Relaxed structures: In0.5Al0.1875Ga0.3125As/In0.1875Al0.8125As on InP(001)

Each layer is strained to the substrate's lattice, and an alloy is one quasirandom cell.

A superlattice of the two layers (Al24As48Ga6In18), relaxed in r2SCAN:
96
Lattice="8.3226 0 0 0 8.3226 0 0 0 34.3223" pbc="T T T"
Ga 4.181 4.182 0.702
In 8.297 4.178 0.709
In 4.183 8.309 0.708
In 8.295 8.305 0.708
As 2.186 4.165 2.117
As 2.077 0.006 2.233
As 6.129 4.255 2.203
As 6.239 8.23 2.322
In 2.122 2.124 3.739
In 6.206 2.118 3.734
In 2.116 6.209 3.734
Al 6.205 6.207 3.706
As 8.209 6.132 5.125
As 4.276 6.241 5.237
As 0 2.188 5.25
As 4.166 2.079 5.36
Ga 4.192 4.193 6.644
Ga 8.284 4.197 6.633
In 8.287 8.287 6.638
Ga 4.199 8.289 6.654
As 2.077 4.273 7.944
As 2.186 8.218 8.048
As 6.238 4.171 8.053
As 6.137 0.003 8.157
In 2.112 2.118 9.45
Al 2.115 6.211 9.442
Ga 6.203 2.12 9.456
Al 6.212 6.217 9.453
As 0.002 6.243 10.722
As 8.211 2.078 10.846
As 4.165 6.137 10.839
As 4.268 2.182 10.96
Ga 4.203 4.201 12.356
In 8.283 4.201 12.355
In 4.201 8.283 12.37
In 8.276 8.28 12.363
As 2.187 4.167 13.742
As 6.135 4.284 13.876
As 2.074 8.322 13.868
As 6.242 8.204 14.002
In 2.119 2.125 15.364
In 6.21 2.12 15.368
In 2.114 6.202 15.376
Al 6.207 6.204 15.41
As 8.231 6.114 16.81
As 0.004 2.198 16.888
As 4.252 6.234 16.913
As 4.163 2.082 16.99
Al 4.175 4.174 18.292
Al 8.308 4.176 18.316
Al 4.176 8.304 18.281
In 8.31 8.299 18.279
As 2.101 4.179 19.653
As 6.221 4.162 19.686
As 2.192 8.304 19.719
As 6.131 8.317 19.752
Al 2.131 2.092 21.022
Al 6.194 2.091 21.054
Al 2.131 6.228 21.054
Al 6.193 6.227 21.062
As 0.008 2.077 22.278
As 0.003 6.243 22.291
As 4.154 2.087 22.48
As 4.159 6.232 22.494
In 0.003 0.001 23.857
Al 4.159 0.001 23.863
In 0.003 4.157 23.854
Al 4.159 4.157 23.854
As 6.144 0 25.329
As 2.191 4.159 25.312
As 6.133 4.158 25.309
As 2.18 8.322 25.332
Al 2.129 2.09 26.659
Al 6.195 2.09 26.66
Al 2.128 6.229 26.66
Al 6.195 6.229 26.66
As 0.002 2.166 27.928
As 0.002 6.154 27.933
As 4.161 2.077 28.075
As 4.16 6.244 28.08
In 0.004 0.002 29.425
Al 4.16 0.002 29.436
Al 0.003 4.157 29.376
Al 4.16 4.157 29.421
As 2.074 4.152 30.768
As 6.251 4.157 30.752
As 2.191 0.008 30.898
As 6.135 0.003 30.882
Al 2.109 2.117 32.199
Al 6.218 2.116 32.166
Al 2.107 6.206 32.162
Al 6.217 6.205 32.151
As 8.319 6.24 33.43
As 8.308 2.082 33.468
As 4.167 6.135 33.535
As 4.183 2.189 33.572
